Relaxed surfaces of Lu2Re3Si5 (P4/mnc)

Miller indices refer to the conventional cell with roughly a = 10.8 Å, c = 5.5 Å. A slab's termination, or an adsorbate's site, needn't be the most stable one. Unless it was free, the lattice is the bulk crystal's, which may come from another functional.

A (101) slab (24 Lu, 36 Re and 60 Si atoms), relaxed in r2SCAN:
120
Lattice="10.9056 0 0 0 12.1725 0 0 0 29.0215" pbc="T T F"
Si 3.718 4.705 7.693
Si 1.735 10.791 7.693
Lu 2.545 1.545 7.852
Lu 2.908 7.631 7.852
Si 5.197 0.649 8.134
Si 0.256 6.735 8.134
Si 0.019 2.955 8.402
Si 5.434 9.041 8.402
Lu 10.087 0.127 8.522
Lu 6.271 6.213 8.522
Re 5.379 3.046 8.57
Re 0.074 9.132 8.57
Re 1.577 4.872 9.021
Re 9.607 5.097 9.026
Re 3.876 10.958 9.021
Re 6.751 11.184 9.026
Si 7.366 1.318 9.165
Si 7.6 3.825 9.211
Si 8.993 7.404 9.165
Si 8.759 9.912 9.211
Si 3.322 3.366 9.839
Si 2.131 9.452 9.839
Si 3.614 5.883 10.01
Si 1.839 11.969 10.01
Re 9.32 2.396 10.281
Re 7.038 8.483 10.281
Re 1.34 2.166 10.452
Re 4.113 8.253 10.452
Re 5.484 4.127 10.786
Re 10.874 10.213 10.786
Lu 4.578 1.029 10.949
Si 0.012 4.238 10.913
Lu 0.874 7.115 10.949
Si 5.441 10.324 10.913
Si 10.59 0.513 11.229
Si 5.769 6.599 11.229
Lu 8.323 5.518 11.637
Lu 8.035 11.605 11.637
Si 7.345 2.503 11.688
Si 9.013 8.59 11.688
Si 1.866 0.991 12.505
Lu 2.6 4.049 12.498
Si 3.587 7.077 12.505
Lu 2.853 10.135 12.498
Si 5.157 2.966 12.969
Si 0.296 9.052 12.969
Lu 10.038 2.49 13.248
Si 10.903 5.375 13.23
Lu 6.32 8.576 13.248
Si 5.455 11.461 13.23
Re 5.452 5.364 13.292
Re 0 11.45 13.292
Re 6.807 1.337 13.794
Re 9.551 7.424 13.794
Re 3.853 1.131 13.919
Re 1.6 7.217 13.919
Si 7.342 3.704 14.114
Si 9.016 9.791 14.114
Si 8.877 0.177 14.339
Si 7.481 6.263 14.339
Si 3.425 5.747 14.682
Si 2.028 11.833 14.682
Si 1.89 2.219 14.908
Si 3.563 8.306 14.908
Re 9.305 4.793 15.103
Re 7.053 10.879 15.103
Re 1.354 4.586 15.228
Re 4.099 10.672 15.228
Re 0 0.56 15.729
Re 5.453 6.646 15.729
Si 5.451 0.549 15.791
Lu 4.586 3.434 15.774
Si 0.002 6.635 15.791
Lu 0.867 9.52 15.774
Si 10.609 2.958 16.053
Si 5.749 9.044 16.053
Lu 8.052 1.875 16.524
Si 7.319 4.933 16.517
Lu 8.306 7.961 16.524
Si 9.04 11.019 16.517
Si 1.892 3.42 17.334
Si 3.56 9.507 17.334
Lu 2.87 0.405 17.384
Lu 2.583 6.491 17.384
Si 5.137 5.411 17.793
Si 0.316 11.497 17.793
Si 5.465 1.686 18.109
Lu 10.031 4.895 18.072
Si 10.894 7.772 18.109
Lu 6.327 10.981 18.072
Re 0.032 1.796 18.236
Re 5.421 7.883 18.236
Re 6.793 3.757 18.57
Re 9.565 9.844 18.57
Re 3.868 3.527 18.741
Re 1.585 9.614 18.741
Si 9.067 0.04 19.011
Si 7.292 6.127 19.011
Si 8.775 2.558 19.183
Si 7.583 8.644 19.183
Si 2.147 2.098 19.811
Si 3.306 8.185 19.811
Si 1.913 4.606 19.857
Si 3.54 10.692 19.857
Re 4.154 0.826 19.996
Re 7.03 1.052 20
Re 1.299 6.912 19.996
Re 9.328 7.138 20
Re 10.832 2.878 20.452
Lu 4.634 5.797 20.5
Re 5.526 8.964 20.452
Lu 0.818 11.883 20.5
Si 5.472 2.969 20.62
Si 10.886 9.055 20.62
Si 10.649 5.275 20.887
Si 5.709 11.361 20.887
Lu 7.998 4.379 21.169
Lu 8.36 10.465 21.169
Si 9.171 1.219 21.328
Si 7.187 7.305 21.328

A (110) slab (16 Lu, 24 Re and 40 Si atoms), relaxed in r2SCAN with the first 32 atoms held:
80
Lattice="5.4072 0 0 0 15.4228 0 0 0 29.7979" pbc="T T F"
Re 1.352 3.856 12.699
Re 4.055 3.856 12.699
Si 1.352 8.908 12.699
Si 4.055 8.908 12.699
Re 1.352 11.567 12.699
Re 4.055 11.567 12.699
Si 1.352 14.226 12.699
Si 4.055 14.226 12.699
Si 2.704 2.195 13.919
Si 0 5.517 13.919
Lu 0 1.224 14.12
Lu 2.704 6.488 14.12
Si 0 10.347 14.36
Si 2.704 12.787 14.36
Re 0 7.889 14.467
Re 2.704 15.245 14.467
Lu 2.704 10.147 15.331
Lu 0 12.987 15.331
Si 1.352 3.856 15.358
Si 4.055 3.856 15.358
Re 2.704 2.089 16.378
Re 0 5.623 16.378
Si 1.29 0 16.555
Si 4.117 0 16.555
Si 1.413 7.711 16.555
Si 3.994 7.711 16.555
Re 0 9.8 16.733
Re 2.704 13.334 16.733
Lu 0 2.435 17.779
Lu 2.704 5.276 17.779
Si 1.352 11.567 17.752
Si 4.055 11.567 17.752
Lu 2.704 2.656 7.915
Lu 0 5.055 7.915
Si 1.352 11.567 7.968
Si 4.055 11.567 7.968
Si 1.339 0.012 8.721
Si 4.069 0.012 8.721
Si 1.365 7.7 8.721
Si 4.042 7.7 8.721
Re 2.704 9.819 8.692
Re 0 13.315 8.692
Re 0 2.081 9.067
Re 2.704 5.631 9.067
Si 1.352 3.856 10.11
Si 4.055 3.856 10.11
Lu 0 9.98 10.13
Lu 2.704 13.154 10.13
Re 2.704 7.896 10.942
Re 0 15.238 10.942
Si 2.704 10.36 11.012
Si 0 12.774 11.012
Lu 2.704 1.202 11.259
Lu 0 6.51 11.259
Si 0 2.178 11.477
Si 2.704 5.534 11.477
Re 2.704 0.182 18.65
Re 0 7.529 18.65
Si 2.704 2.633 18.763
Si 0 5.078 18.763
Lu 2.704 8.905 19.049
Lu 0 14.23 19.049
Si 0 9.921 19.147
Si 2.704 13.213 19.147
Si 1.349 1.207 20.413
Si 4.059 1.207 20.413
Re 1.352 3.856 20.393
Re 4.055 3.856 20.393
Si 1.355 6.504 20.413
Si 4.052 6.504 20.413
Re 1.352 11.567 20.378
Re 4.055 11.567 20.378
Lu 0 8.931 21.627
Lu 2.704 14.203 21.627
Si 2.704 9.975 21.742
Si 0 13.159 21.742
Re 0 0.14 22.021
Si 0 2.568 22.041
Si 2.704 5.144 22.041
Re 2.704 7.572 22.021

A (310) slab (24 Lu, 36 Re and 60 Si atoms), relaxed in r2SCAN with the first 48 atoms held:
120
Lattice="5.4072 0 0 0 34.4865 0 0 0 25.4815" pbc="T T F"
Si 0 31.822 10.964
Si 1.29 3.449 11.074
Si 4.117 3.449 11.074
Lu 2.704 17.966 11.079
Si 1.413 20.692 11.074
Si 3.994 20.692 11.074
Lu 2.704 23.417 11.069
Si 0 9.562 11.184
Si 2.704 26.213 11.381
Si 1.352 13.141 11.609
Si 4.055 13.141 11.609
Si 1.352 7.432 11.728
Si 4.055 7.432 11.728
Re 2.704 5.396 11.849
Lu 2.704 10.341 11.797
Si 0 17.353 11.858
Re 0 22.481 12.167
Lu 0 25.958 12.339
Si 2.704 0.307 12.45
Re 2.704 28.364 12.575
Lu 0 1.265 12.705
Re 0 11.439 12.734
Re 1.352 15.519 12.798
Re 4.055 15.519 12.798
Re 1.352 32.762 12.798
Re 4.055 32.762 12.798
Re 0 19.599 12.863
Lu 0 29.773 12.892
Re 2.704 2.673 13.021
Si 2.704 30.731 13.147
Lu 0 5.08 13.258
Re 0 8.557 13.43
Si 0 13.685 13.738
Re 2.704 25.642 13.747
Lu 2.704 20.697 13.8
Si 1.352 23.605 13.869
Si 4.055 23.605 13.869
Si 1.352 17.897 13.987
Si 4.055 17.897 13.987
Si 2.704 4.825 14.216
Si 0 21.476 14.413
Lu 2.704 7.62 14.528
Si 1.413 10.346 14.523
Si 3.994 10.346 14.523
Lu 2.704 13.072 14.517
Si 1.29 27.589 14.523
Si 4.117 27.589 14.523
Si 0 33.702 14.632
Si 0 19.766 7.631
Si 1.526 31.214 7.743
Si 3.881 31.214 7.743
Si 1.182 13.928 7.813
Si 4.225 13.928 7.813
Si 2.704 2.214 7.876
Lu 2.704 33.884 7.948
Lu 2.704 28.574 8.116
Si 1.499 23.473 8.345
Si 3.908 23.473 8.345
Re 2.704 15.729 8.4
Si 1.51 17.877 8.372
Si 3.897 17.877 8.372
Lu 2.704 20.569 8.41
Si 0 27.51 8.395
Re 0 32.821 8.759
Lu 0 1.718 8.894
Si 2.704 10.529 8.945
Re 2.704 4.159 9.219
Re 0 21.74 9.222
Re 0 29.873 9.163
Lu 0 11.618 9.327
Re 1.5 25.834 9.285
Re 3.907 25.834 9.285
Si 2.704 6.559 9.359
Re 1.268 8.587 9.452
Re 4.139 8.587 9.452
Re 2.704 12.938 9.51
Lu 0 5.667 9.595
Lu 0 15.613 9.801
Re 0 18.901 10.024
Si 0 24.036 10.24
Re 2.704 1.504 10.34
Lu 2.704 31.021 10.412
Si 1.286 34.009 10.479
Si 4.121 34.009 10.479
Si 1.226 28.196 10.614
Si 4.182 28.196 10.614
Si 2.704 15.133 10.723
Si 2.704 15.875 14.769
Si 1.356 2.757 15.115
Si 4.052 2.757 15.115
Si 1.336 31.636 15.237
Si 4.071 31.636 15.237
Lu 2.704 0.067 15.271
Re 2.704 29.609 15.32
Si 0 7.028 15.365
Re 0 12.149 15.576
Lu 0 15.564 15.906
Re 2.704 17.922 16.045
Lu 0 25.339 15.985
Re 0 0.98 16.184
Re 1.28 22.397 16.153
Re 4.127 22.397 16.153
Si 2.704 24.437 16.225
Re 1.481 5.228 16.272
Re 3.926 5.228 16.272
Lu 0 19.405 16.253
Re 0 9.346 16.383
Re 2.704 26.853 16.371
Lu 0 29.079 16.636
Si 2.704 20.383 16.668
Re 0 33.029 16.808
Si 0 3.386 17.042
Re 2.704 15.511 17.042
Si 1.511 7.596 17.243
Si 3.896 7.596 17.243
Lu 2.704 10.545 17.175
Si 1.484 13.317 17.198
Si 3.923 13.317 17.198
Si 2.704 28.797 17.671
Si 0 11.35 17.97

A (201) slab (24 Lu, 36 Re and 60 Si atoms), relaxed in r2SCAN:
120
Lattice="10.9056 0 0 0 15.3585 0 0 0 27.4866" pbc="T T F"
Si 3.627 9.808 7.81
Lu 6.033 11.598 8.04
Si 2.022 15.145 8.303
Si 10.753 3.268 8.439
Si 8.678 12.812 8.472
Si 3.105 12.097 8.581
Lu 2.587 7.155 8.851
Si 10.857 8.372 8.898
Re 9.848 10.801 8.945
Si 5.482 0.924 9.044
Re 1.461 10.39 9.037
Re 6.897 14.322 9.038
Re 0.068 0.844 9.054
Re 5.47 8.701 9.062
Re 4.1 14.229 9.104
Si 7.753 9.566 9.195
Si 5.22 6.275 9.377
Lu 8.05 2.345 9.488
Si 1.724 4.284 9.521
Lu 10.023 5.804 9.813
Lu 0.724 13.192 9.996
Si 9.067 14.824 10.071
Si 7.363 7.257 10.194
Si 3.418 9.491 10.228
Si 5.648 12.77 10.425
Lu 2.857 1.273 10.538
Si 5.445 2.804 10.705
Re 6.786 4.96 10.708
Re 3.875 4.795 10.761
Re 10.884 2.714 10.896
Re 9.332 8.629 10.904
Re 5.639 10.311 10.884
Si 0.004 10.556 11.07
Re 1.387 8.466 11.152
Lu 8.294 11.964 11.242
Si 0.297 0.34 11.356
Si 1.804 6.046 11.374
Si 3.514 13.702 11.368
Si 8.848 4.011 11.576
Lu 6.402 15.304 11.727
Si 2.053 3.582 11.965
Lu 4.544 7.486 11.961
Si 9.029 1.409 12.154
Si 7.36 9.079 12.245
Si 10.613 7.109 12.337
Lu 2.614 10.868 12.524
Re 9.523 14.397 12.572
Re 7.037 2.766 12.702
Re 10.899 4.689 12.747
Si 5.449 4.746 12.775
Si 0.007 12.326 12.793
Re 5.444 12.343 12.79
Re 1.616 14.269 12.776
Re 4.099 2.628 12.881
Lu 8.041 6.255 13.163
Si 3.594 0.269 13.331
Si 5.164 9.954 13.296
Si 1.876 7.973 13.469
Si 7.468 13.491 13.528
Lu 10.014 9.571 13.72
Lu 0.891 1.722 13.766
Si 9.03 3.32 14.017
Si 3.437 13.161 13.958
Si 5.741 1.339 14.191
Si 7.311 11.025 14.155
Lu 2.864 5.038 14.324
Re 6.807 8.665 14.606
Si 5.456 6.547 14.712
Re 0.007 6.605 14.74
Re 9.289 12.383 14.711
Re 5.462 14.309 14.697
Si 10.898 14.326 14.694
Re 3.868 8.528 14.785
Re 1.383 12.255 14.914
Lu 8.292 0.425 14.963
Si 3.546 2.215 15.242
Si 0.293 4.184 15.15
Si 1.877 9.885 15.333
Lu 6.362 3.807 15.526
Si 8.852 7.711 15.521
Lu 4.504 11.348 15.76
Si 2.057 7.282 15.911
Si 9.102 5.247 16.113
Si 10.609 10.953 16.13
Si 7.392 12.95 16.119
Lu 2.612 14.688 16.244
Re 9.518 2.827 16.335
Si 10.901 0.737 16.417
Re 5.266 0.982 16.602
Re 1.573 2.664 16.583
Re 0.021 8.58 16.591
Re 7.031 6.498 16.726
Re 4.119 6.334 16.779
Si 5.461 8.49 16.782
Lu 8.049 10.02 16.949
Si 5.258 13.882 17.062
Si 7.488 1.803 17.259
Si 3.543 4.036 17.293
Si 1.838 11.828 17.416
Lu 10.182 13.459 17.491
Lu 0.883 5.489 17.674
Si 9.182 7.01 17.966
Lu 2.856 8.948 17.999
Si 5.686 5.018 18.109
Si 3.153 1.727 18.292
Re 9.445 0.904 18.449
Re 5.435 2.593 18.425
Si 5.423 10.37 18.442
Re 10.838 10.449 18.433
Re 4.008 12.33 18.449
Re 6.805 12.423 18.382
Re 1.058 0.492 18.541
Si 0.049 2.921 18.588
Lu 8.318 4.139 18.636
Si 7.801 14.554 18.906
Si 0.153 8.025 19.048
Si 2.227 13.84 19.014
Si 8.884 11.507 19.183
Lu 4.873 15.054 19.447
Si 7.279 1.486 19.676

A (210) slab (24 Lu, 36 Re and 60 Si atoms), relaxed in r2SCAN with the first 58 atoms held:
120
Lattice="5.4072 0 0 0 24.3856 0 0 0 30.6282" pbc="T T F"
Si 0 18.753 12.148
Si 1.352 14.547 12.497
Si 4.055 14.547 12.497
Si 0 10.944 12.582
Re 2.704 2.84 12.846
Re 0 21.118 12.825
Lu 2.704 11.802 13.079
Si 1.352 0.841 13.254
Si 4.055 0.841 13.254
Si 1.29 4.877 13.338
Si 4.117 4.877 13.338
Re 1.352 17.07 13.338
Re 4.055 17.07 13.338
Si 1.352 8.913 13.422
Si 4.055 8.913 13.422
Lu 2.704 22.338 13.597
Re 2.704 6.915 13.83
Re 0 13.022 13.851
Si 0 23.196 14.094
Si 1.352 19.593 14.179
Si 4.055 19.593 14.179
Si 0 15.387 14.528
Re 0 10.268 14.948
Si 2.704 1.962 15.144
Lu 0 2.946 15.261
Lu 0 6.801 15.269
Si 2.704 17.702 15.3
Re 2.704 4.385 15.376
Lu 2.704 14.89 15.386
Re 1.352 0 15.777
Re 4.055 0 15.777
Si 1.413 12.193 15.777
Si 3.994 12.193 15.777
Lu 2.704 9.495 16.167
Re 2.704 20.001 16.178
Si 2.704 6.683 16.253
Lu 0 17.585 16.284
Lu 0 21.44 16.292
Si 2.704 22.424 16.409
Re 0 14.118 16.605
Si 0 8.998 17.025
Si 1.352 4.793 17.374
Si 4.055 4.793 17.374
Si 0 1.19 17.459
Re 0 11.364 17.702
Re 2.704 17.471 17.723
Lu 2.704 2.048 17.956
Si 1.352 15.472 18.131
Si 4.055 15.472 18.131
Re 1.352 7.316 18.215
Re 4.055 7.316 18.215
Si 1.29 19.508 18.215
Si 4.117 19.508 18.215
Si 1.352 23.545 18.299
Si 4.055 23.545 18.299
Lu 2.704 12.584 18.474
Re 0 3.267 18.728
Re 2.704 21.546 18.707
Si 0 20.558 7.628
Si 1.482 0.013 7.824
Si 3.926 0.013 7.824
Re 0 6.433 8.106
Lu 2.704 21.449 8.292
Re 1.252 2.411 8.528
Re 4.155 2.411 8.528
Si 1.183 14.793 8.643
Si 4.225 14.793 8.643
Si 1.52 18.791 8.662
Si 3.887 18.791 8.662
Lu 2.704 7.548 8.939
Re 0 22.74 8.926
Re 2.704 16.657 8.958
Si 0 8.563 9.063
Si 1.347 4.9 9.267
Si 4.06 4.9 9.267
Si 0 0.702 9.693
Re 0 20.038 10.125
Si 2.704 11.585 10.232
Si 2.704 3.087 10.401
Lu 0 16.755 10.357
Lu 0 12.725 10.456
Re 2.704 14.032 10.456
Lu 2.704 0.298 10.594
Re 1.274 9.704 10.904
Re 4.133 9.704 10.904
Si 1.419 21.962 10.9
Si 3.988 21.962 10.9
Re 2.704 5.364 11.294
Lu 0 6.758 11.337
Si 2.704 16.407 11.334
Lu 0 2.947 11.402
Lu 2.704 19.299 11.376
Si 2.704 7.81 11.575
Re 0 23.857 11.733
Si 0 13.429 18.9
Si 1.417 9.881 19.026
Si 3.99 9.881 19.026
Si 0 5.659 19.431
Re 0 0.56 19.93
Lu 0 17.508 19.966
Lu 2.704 5.015 20.122
Si 2.704 7.957 20.115
Lu 0 21.409 20.119
Re 2.704 19.079 20.158
Si 2.704 16.679 20.379
Re 1.284 14.612 20.521
Re 4.123 14.612 20.521
Si 1.342 2.513 20.763
Si 4.065 2.513 20.763
Lu 2.704 23.995 20.887
Lu 0 11.696 21.031
Lu 0 8.068 21.085
Re 2.704 10.218 21.092
Si 2.704 21.206 21.209
Si 2.704 12.698 21.349
Re 0 4.516 21.49
Si 0 23.6 21.864
Re 2.704 7.95 22.408
Si 1.401 6 22.672
Si 4.006 6 22.672

A (211) slab (24 Lu, 36 Re and 60 Si atoms), relaxed in r2SCAN with the first 46 atoms held:
120
Lattice="12.1725 0 0 -4.804 14.5879 0 0 0 27.4551" pbc="T T F"
Re 1.292 5.564 11.594
Lu 4.199 7.466 11.833
Lu 7.285 9.775 11.827
Re 5.201 12.744 11.844
Si 5.084 1.203 11.928
Lu -1.887 7.258 12.017
Lu 2.05 0.677 12.402
Si 7.252 6.732 12.49
Lu 8.136 0.469 12.586
Re 2.33 9.778 12.575
Lu 0.247 12.747 12.592
Re 11.043 2.371 12.825
Re 5.567 4.772 13.115
Si 3.141 5.208 13.137
Re -2.921 12.066 13.115
Si 6.366 14.525 13.052
Si -0.547 4.809 13.156
Si -0.036 9.606 13.177
Si 3.138 12.102 13.156
Si -2.6 9.646 13.459
Re 1.517 3.43 13.639
Si 6.826 12.036 13.551
Si 6.447 2.536 13.666
Si 3.883 2.812 13.739
Lu 8.735 4.172 13.73
Re 4.976 10.462 13.722
Re 4.957 0.69 14.318
Lu 1.198 6.98 14.31
Si 6.051 8.341 14.301
Re 8.416 7.722 14.401
Si 3.486 8.616 14.374
Si -1.696 13.704 14.49
Si 0.361 1.506 14.581
Si 9.969 1.546 14.863
Si 6.792 5.944 14.904
Si -1.693 6.344 14.884
Re 4.366 6.381 14.926
Si 1.991 13.638 14.884
Re -4.122 13.675 14.926
Si -1.237 11.215 14.988
Re -1.11 8.782 15.215
Lu 4.883 12.993 15.449
Re 7.603 1.374 15.466
Si 2.682 4.42 15.55
Lu 1.797 10.683 15.454
Lu 7.883 10.475 15.639
Si 6.611 7.336 7.749
Si -2.186 9.639 7.847
Si -3.624 11.741 8.222
Re 7.621 9.494 8.318
Lu 6.685 4.404 8.383
Lu 9.598 6.543 8.478
Si 9.465 3.564 8.862
Lu -0.442 12.102 8.967
Re 4.755 6.518 9.062
Lu 5.882 11.887 9.116
Si 5.531 1.827 9.174
Re -3.447 13.796 9.353
Si 5.487 8.867 9.456
Si 1.741 1.585 9.599
Re 7.929 1.673 9.591
Re -0.588 8.929 9.577
Si 2.555 6.134 9.659
Si -0.133 6.506 9.78
Si 3.961 13.96 9.941
Re 3.812 0.31 10.04
Si 9.149 8.907 10
Si 1.43 14.176 10.042
Lu 11.113 0.897 10.179
Re 7.382 7.238 10.173
Si 1.155 10.333 10.451
Si 8.444 5.092 10.649
Lu 3.608 3.595 10.739
Re -1.327 4.614 10.789
Si 5.868 5.372 10.8
Re 2.56 12.178 10.766
Si -2.088 12.759 10.977
Re 6.791 3.044 11.216
Si 0.695 3.141 11.227
Si 4.361 10.398 11.215
Si 9.278 2.772 11.287
Re -1.514 10.352 11.336
Si 7.603 12.955 11.265
Si 1.137 8.015 11.368
Lu -0.313 3.859 16.049
Si 4.944 9.932 16.088
Lu 2.67 1.403 16.165
Lu 5.759 3.659 16.208
Re -0.093 12.97 16.269
Re 8.679 5.581 16.401
Si 8.718 3.189 16.745
Re 3.197 7.944 16.691
Si 0.75 8.392 16.749
Si 5.538 0.741 16.794
Re 11.579 0.805 16.79
Si 9.251 7.998 16.817
Si -2.467 12.906 16.851
Si 7.155 12.919 16.995
Lu 6.418 7.56 17.184
Re 2.593 13.575 17.249
Si 1.57 6.054 17.274
Re -0.865 6.571 17.3
Si 8.972 0.777 17.4
Si 4.128 5.741 17.407
Re 2.562 3.938 17.849
Lu -1.208 10.282 17.778
Re 6.116 10.862 17.995
Si 1.132 11.823 18.047
Si 3.637 11.573 18.051
Si 10.01 4.69 18.201
Si 0.932 2.228 18.327
Re 10.576 2.298 18.37
Si 4.266 9.288 18.437
Re 1.883 9.596 18.488
Si 8.201 9.575 18.458
Re -3.708 11.98 18.687
Si -3.895 14.39 18.713
Lu 5.445 13.574 19.014
Si 0.294 7.879 19.078
Lu 0.27 4.75 19.357

A (310) slab (24 Lu, 36 Re and 60 Si atoms), relaxed in r2SCAN with the first 42 atoms held:
120
Lattice="5.4072 0 0 0 34.4865 0 0 0 25.3887" pbc="T T F"
Si 2.704 4.825 10.871
Si 0 21.476 11.069
Lu 2.704 7.62 11.184
Si 1.413 10.346 11.178
Si 3.994 10.346 11.178
Lu 2.704 13.072 11.173
Si 1.29 27.589 11.178
Si 4.117 27.589 11.178
Si 0 33.702 11.288
Si 2.704 15.867 11.485
Si 1.352 2.795 11.714
Si 4.055 2.795 11.714
Si 1.352 31.573 11.832
Si 4.055 31.573 11.832
Lu 2.704 34.481 11.902
Si 0 7.007 11.963
Re 2.704 29.537 11.954
Re 0 12.135 12.271
Lu 0 15.612 12.443
Si 2.704 24.448 12.554
Re 2.704 18.018 12.68
Re 0 1.093 12.838
Lu 0 25.406 12.81
Re 1.352 5.173 12.903
Re 4.055 5.173 12.903
Re 1.352 22.416 12.903
Re 4.055 22.416 12.903
Re 0 9.253 12.967
Lu 0 19.427 12.996
Re 2.704 26.814 13.126
Si 2.704 20.385 13.251
Lu 0 29.22 13.362
Re 0 32.698 13.534
Si 0 3.339 13.843
Lu 2.704 10.351 13.904
Re 2.704 15.296 13.852
Si 1.352 13.259 13.973
Si 4.055 13.259 13.973
Si 1.352 7.551 14.092
Si 4.055 7.551 14.092
Si 2.704 28.965 14.32
Si 0 11.13 14.517
Si 0 9.426 7.73
Si 0 32.591 7.712
Si 1.526 20.861 7.845
Si 3.881 20.861 7.845
Si 1.169 3.617 7.906
Si 4.238 3.617 7.906
Lu 2.704 23.527 8.046
Si 2.704 26.33 7.962
Lu 2.704 18.22 8.219
Si 1.499 13.126 8.449
Si 3.908 13.126 8.449
Re 2.704 5.4 8.519
Si 1.504 7.533 8.488
Si 3.903 7.533 8.488
Lu 2.704 10.229 8.509
Si 0 17.16 8.498
Re 0 22.463 8.861
Si 2.704 0.329 9.03
Lu 0 25.864 8.991
Re 0 11.395 9.328
Re 0 19.521 9.263
Re 2.704 28.267 9.32
Lu 0 1.276 9.433
Re 1.501 15.486 9.389
Re 3.907 15.486 9.389
Si 2.704 30.615 9.426
Re 2.704 2.647 9.602
Re 1.447 32.77 9.56
Re 3.961 32.77 9.56
Lu 0 29.836 9.707
Lu 0 5.25 9.928
Re 0 8.56 10.127
Si 0 13.69 10.344
Re 2.704 25.646 10.443
Lu 2.704 20.668 10.517
Si 1.278 23.672 10.574
Si 4.13 23.672 10.574
Si 1.224 17.847 10.719
Si 4.183 17.847 10.719
Lu 2.704 2.657 14.432
Lu 2.704 31.757 14.536
Si 1.444 -0.001 14.579
Si 3.963 -0.001 14.579
Si 1.297 17.261 14.634
Si 4.11 17.261 14.634
Si 0 23.375 14.625
Si 2.704 5.538 14.862
Si 1.356 26.91 15.205
Si 4.052 26.91 15.205
Si 1.331 21.303 15.309
Si 4.077 21.303 15.309
Re 2.704 19.28 15.429
Lu 2.704 24.215 15.363
Si 0 31.151 15.446
Re 0 1.718 15.827
Lu 0 5.423 15.908
Re 2.704 7.617 16.127
Lu 0 15.005 16.079
Re 0 25.122 16.232
Re 1.286 12.068 16.251
Re 4.122 12.068 16.251
Si 2.704 14.111 16.337
Re 0 33.439 16.341
Lu 0 9.077 16.354
Re 1.478 29.365 16.374
Re 3.929 29.365 16.374
Re 2.704 16.522 16.483
Lu 0 18.747 16.743
Si 2.704 10.039 16.779
Re 0 22.716 16.844
Lu 2.704 0.213 17.126
Si 1.464 3.131 17.098
Si 3.943 3.131 17.098
Re 2.704 5.187 17.122
Si 0 27.512 17.132
Si 1.511 31.768 17.294
Si 3.896 31.768 17.294
Si 2.704 18.469 17.779
